Relaxed structures: Im-3m K(111) on Fm-3m Cs2GeF6(111)

3 cells of K(111) on 4 of Cs2GeF6(111), with [11-2] along [10-1]; the film is strained by −3.8% and −3.8% in the plane and +1.9% along its normal. The learned potential PET-MAD placed the film on the substrate, for up to three pairs of terminations. DFT then relaxed up to 6 Å on each side of the interface, with the rest of the substrate held and the rest of the film rigid, and the same atoms of each slab alone.

The interface (Cs32F96Ge16K24), relaxed in r2SCAN+rVV10:
168
Lattice="12.4961 0 0 -6.248 10.8219 0 0 0 44.8" pbc="T T F"
Cs 0.001 3.604 7.096
Cs 6.249 3.604 7.096
Cs -3.123 9.015 7.096
Cs 3.125 9.015 7.096
F 1.285 0.745 7.3
F 4.955 0.741 7.301
F 7.533 0.745 7.3
F 11.203 0.741 7.301
F 3.121 3.922 7.3
F 9.369 3.922 7.3
F -1.839 6.156 7.3
F 1.831 6.152 7.301
F 4.409 6.156 7.3
F 8.079 6.152 7.301
F -0.003 9.334 7.3
F 6.245 9.334 7.3
Ge 6.247 0 8.315
Ge 12.495 0 8.315
Ge 3.123 5.411 8.315
Ge 9.371 5.411 8.315
F -0.006 1.473 9.375
F 6.242 1.473 9.375
F -1.85 4.674 9.374
F 1.847 4.672 9.374
F 4.398 4.674 9.374
F 8.095 4.672 9.374
F -3.13 6.884 9.375
F 3.118 6.884 9.375
F -4.974 10.085 9.374
F -1.277 10.083 9.374
F 1.274 10.085 9.374
F 4.971 10.083 9.374
Cs 3.127 1.805 9.654
Cs 9.375 1.805 9.654
Cs 0.003 7.216 9.654
Cs 6.251 7.216 9.654
Cs 0 0 12.209
Cs 6.248 0 12.209
Cs -3.124 5.411 12.209
Cs 3.124 5.411 12.209
F 3.124 0.324 12.438
F 9.372 0.324 12.438
F 1.842 2.544 12.438
F 4.406 2.544 12.438
F 8.09 2.544 12.438
F 10.654 2.544 12.438
F 0 5.735 12.438
F 6.248 5.735 12.438
F -1.282 7.955 12.438
F 1.282 7.955 12.438
F 4.966 7.955 12.438
F 7.53 7.955 12.438
Ge 3.124 1.804 13.484
Ge 9.372 1.804 13.484
Ge 0 7.215 13.484
Ge 6.248 7.215 13.484
F 1.842 1.064 14.531
F 4.406 1.064 14.531
F 8.09 1.064 14.531
F 10.654 1.064 14.531
F 3.124 3.284 14.531
F 9.372 3.284 14.531
F -1.282 6.475 14.531
F 1.282 6.475 14.531
F 4.966 6.475 14.531
F 7.53 6.475 14.531
F 0 8.695 14.531
F 6.248 8.695 14.531
Cs 0 3.607 14.759
Cs 6.248 3.607 14.759
Cs -3.124 9.018 14.759
Cs 3.124 9.018 14.759
Cs 3.124 1.804 17.31
Cs 9.372 1.804 17.31
Cs 0 7.215 17.31
Cs 6.248 7.215 17.31
F 0 2.127 17.539
F 6.248 2.127 17.539
F -1.282 4.347 17.539
F 1.282 4.347 17.539
F 4.966 4.347 17.539
F 7.53 4.347 17.539
F -3.124 7.538 17.539
F 3.124 7.538 17.539
F -4.406 9.758 17.539
F -1.842 9.758 17.539
F 1.842 9.758 17.539
F 4.406 9.758 17.539
Ge 0 3.607 18.586
Ge 6.248 3.607 18.586
Ge -3.124 9.018 18.586
Ge 3.124 9.018 18.586
F -1.282 2.867 19.632
F 1.282 2.867 19.632
F 4.966 2.867 19.632
F 7.53 2.867 19.632
F 0 5.087 19.632
F 6.248 5.087 19.632
F -4.406 8.278 19.632
F -1.842 8.278 19.632
F 1.842 8.278 19.632
F 4.406 8.278 19.632
F -3.124 10.498 19.632
F 3.124 10.498 19.632
Cs 0 0 19.861
Cs 6.248 0 19.861
Cs -3.124 5.411 19.861
Cs 3.124 5.411 19.861
Cs -0.031 3.628 22.425
Cs 6.251 3.558 22.358
Cs -3.116 9.025 22.369
Cs 3.141 9.031 22.452
F 3.162 3.895 22.734
F 9.279 3.947 22.709
F 1.87 6.111 22.729
F 4.433 6.128 22.728
F -1.941 6.168 22.697
F 8 6.165 22.709
F 6.303 9.405 22.704
F 4.99 0.701 22.809
F 1.333 0.794 22.774
F 11.283 0.809 22.77
F 0.014 9.3 22.842
F 7.555 0.685 22.863
Ge 0.059 0.026 23.808
Ge 3.161 5.376 23.774
Ge 9.275 5.43 23.764
Ge -0.004 10.781 23.894
F 1.893 4.635 24.848
F 4.471 4.64 24.837
F -1.937 4.689 24.775
F 7.963 4.677 24.784
F 3.137 6.848 24.841
F -3.221 6.947 24.779
F -4.873 10.055 24.807
F 5.012 10.088 24.796
F 0.075 1.471 24.911
F 6.239 1.485 24.907
Cs -0.053 7.074 24.898
Cs 6.158 7.311 24.934
F -1.336 10.044 24.914
Cs 3.125 1.821 24.972
Cs 9.487 1.796 24.997
F 1.234 10.047 24.997
K 6.412 3.518 26.59
K -3.227 8.992 26.751
K 2.761 5.674 27.369
K 0.808 10.111 27.843
K 0.034 1.62 28.035
K 6.833 6.275 29.441
K -1.254 5.979 29.898
K 4.202 2.116 30.196
K 4.232 9.43 30.436
K 8.627 2.417 31.243
K -3.808 9.433 31.667
K 2.467 5.736 31.891
K 0.305 2.208 33.291
K 6.553 5.815 33.291
K 0.305 9.422 33.291
K 4.473 2.208 34.994
K -1.776 5.815 34.994
K 4.473 9.422 34.994
K 8.648 2.211 36.344
K 2.4 5.819 36.344
K -3.848 9.426 36.344
K 0.334 2.222 37.821
K 6.582 5.829 37.821
K 0.334 9.437 37.821

The strained slab of Im-3m K(111) alone (K24), relaxed in r2SCAN+rVV10:
24
Lattice="12.4961 0 0 -6.248 10.8219 0 0 0 24" pbc="T T F"
K 7.894 2.196 6.677
K 2.781 5.171 6.653
K -3.482 10.026 6.679
K -0.118 2.208 8.211
K 6.776 6.198 8.189
K 0.543 9.016 8.19
K 4.45 2.187 9.728
K -1.8 5.802 9.77
K 4.468 9.414 9.755
K 8.598 2.184 11.291
K 2.377 5.779 11.291
K -3.869 9.417 11.302
K 0.282 2.183 12.818
K 6.53 5.79 12.818
K 0.282 9.398 12.818
K 4.45 2.183 14.521
K -1.798 5.79 14.521
K 4.45 9.397 14.521
K 8.625 2.187 15.871
K 2.377 5.794 15.871
K -3.871 9.401 15.871
K 0.311 2.197 17.347
K 6.559 5.804 17.347
K 0.311 9.412 17.347
